Relaxed structures: Pm-3m VTc(100) on R-3m CuCrO2(1-102)

2 cells of VTc(100) on 1 of CuCrO2(1-102), with [010] along [11-20]; the film is strained by −0.7% and −1.1% in the plane and +0.5% along its normal. The learned potential PET-MAD placed the film on the substrate, for up to three pairs of terminations. DFT then relaxed up to 6 Å on each side of the interface, with the rest of the substrate held and the rest of the film rigid, and the same atoms of each slab alone.

The interface (8 Cr, 8 Cu, 16 O, 8 Tc and 8 V atoms), relaxed in r2SCAN+rVV10:
48
Lattice="2.9692 0 0 0 5.962 0 0 0 43.2" pbc="T T F"
O 0.002 3.904 6.66
Cr 1.486 2.896 7.248
Cu 0.001 5.671 7.23
O 2.968 1.534 7.623
O 1.485 3.154 9.165
Cr 2.968 1.928 9.606
Cu 1.486 4.929 9.658
O 1.484 0.74 10.139
O 0 2.414 11.551
Cr 1.485 1.199 12.065
Cu 0 4.18 12.065
O 0 5.946 12.58
O 1.485 1.718 13.982
Cr 0 0.502 14.497
Cu 1.485 3.484 14.497
O 1.485 5.25 15.012
O 0 1.021 16.414
Cu 0 2.787 16.929
Cr 1.485 5.768 16.929
O 0 4.553 17.443
O 1.485 0.324 18.846
Cu 1.485 2.09 19.36
Cr 0 5.071 19.36
O 1.485 3.859 19.88
O 0.001 5.57 21.277
Cu 0.001 1.393 21.733
Cr 1.485 4.339 21.795
O 0.001 3.164 22.264
Cu 1.486 0.603 23.834
O 1.486 4.758 23.852
Cr 0.002 3.524 24.301
O 1.486 2.307 24.355
V 1.487 5.069 26.054
V 1.487 2.055 26.231
Tc 0.002 3.571 27.527
Tc 0.003 0.575 27.577
V 1.487 5.059 29.112
V 1.487 2.076 29.15
Tc 0.003 0.581 30.59
Tc 0.003 3.567 30.577
V 1.487 2.074 32.139
V 1.487 5.055 32.139
Tc 0.005 0.585 33.596
Tc 0.005 3.566 33.596
V 1.488 2.077 35.193
V 1.488 5.058 35.193
Tc 0.009 0.59 36.502
Tc 0.009 3.571 36.502

The strained slab of Pm-3m VTc(100) alone (8 Tc and 8 V atoms), relaxed in r2SCAN+rVV10:
16
Lattice="2.9692 0 0 0 5.962 0 0 0 24" pbc="T T F"
V 1.489 2.067 6.84
V 1.489 5.048 6.84
Tc 0.004 0.576 8.163
Tc 0.004 3.557 8.163
V 1.489 2.067 9.756
V 1.489 5.048 9.756
Tc 0.004 0.576 11.197
Tc 0.004 3.557 11.197
V 1.489 2.066 12.752
V 1.489 5.047 12.752
Tc 0.006 0.578 14.209
Tc 0.006 3.558 14.209
V 1.489 2.069 15.806
V 1.489 5.05 15.806
Tc 0.011 0.582 17.115
Tc 0.011 3.563 17.115

The interface (8 Cr, 8 Cu, 16 O, 8 Tc and 8 V atoms), relaxed in r2SCAN+rVV10:
48
Lattice="2.9692 0 0 0 5.962 0 0 0 43.2" pbc="T T F"
O 0.002 3.904 6.567
Cu 0.001 5.671 7.137
Cr 1.486 2.896 7.156
O 2.968 1.534 7.531
O 1.485 3.154 9.073
Cr 2.968 1.928 9.514
Cu 1.486 4.929 9.566
O 1.484 0.74 10.047
O 0 2.414 11.458
Cr 1.485 1.199 11.973
Cu 0 4.18 11.973
O 0 5.946 12.488
O 1.485 1.718 13.89
Cr 0 0.502 14.405
Cu 1.485 3.484 14.405
O 1.485 5.25 14.919
O 0 1.021 16.322
Cu 0 2.787 16.836
Cr 1.485 5.768 16.836
O 0 4.553 17.351
O 1.485 0.324 18.753
Cu 1.485 2.09 19.268
Cr 0 5.071 19.268
O 1.484 3.855 19.777
O 2.967 5.54 21.193
Cu 2.967 1.347 21.684
Cr 1.482 4.311 21.703
O 2.966 3.118 22.184
O 1.48 4.734 23.685
Cu 1.481 0.55 23.948
Cr 2.964 3.522 24.175
O 1.479 2.292 24.369
Tc 1.474 4.973 26.274
Tc 1.472 2.012 26.386
V 2.952 0.501 27.683
V 2.953 3.484 27.678
Tc 1.468 1.97 29.297
Tc 1.468 4.956 29.253
V 2.951 0.483 30.718
V 2.951 3.465 30.716
Tc 1.467 1.97 32.282
Tc 1.467 4.951 32.282
V 2.95 0.481 33.732
V 2.95 3.462 33.732
Tc 1.466 1.971 35.323
Tc 1.466 4.952 35.323
V 2.955 0.481 36.62
V 2.955 3.462 36.62

The strained slab of Pm-3m VTc(100) alone (8 Tc and 8 V atoms), relaxed in r2SCAN+rVV10:
16
Lattice="2.9692 0 0 0 5.962 0 0 0 24" pbc="T T F"
Tc 1.462 1.908 6.881
Tc 1.462 4.889 6.881
V 2.943 0.418 8.18
V 2.943 3.399 8.18
Tc 1.46 1.908 9.777
Tc 1.46 4.889 9.777
V 2.944 0.417 11.213
V 2.944 3.398 11.213
Tc 1.459 1.907 12.775
Tc 1.459 4.888 12.775
V 2.943 0.418 14.226
V 2.943 3.399 14.226
Tc 1.458 1.908 15.816
Tc 1.458 4.889 15.816
V 2.948 0.418 17.114
V 2.948 3.399 17.114
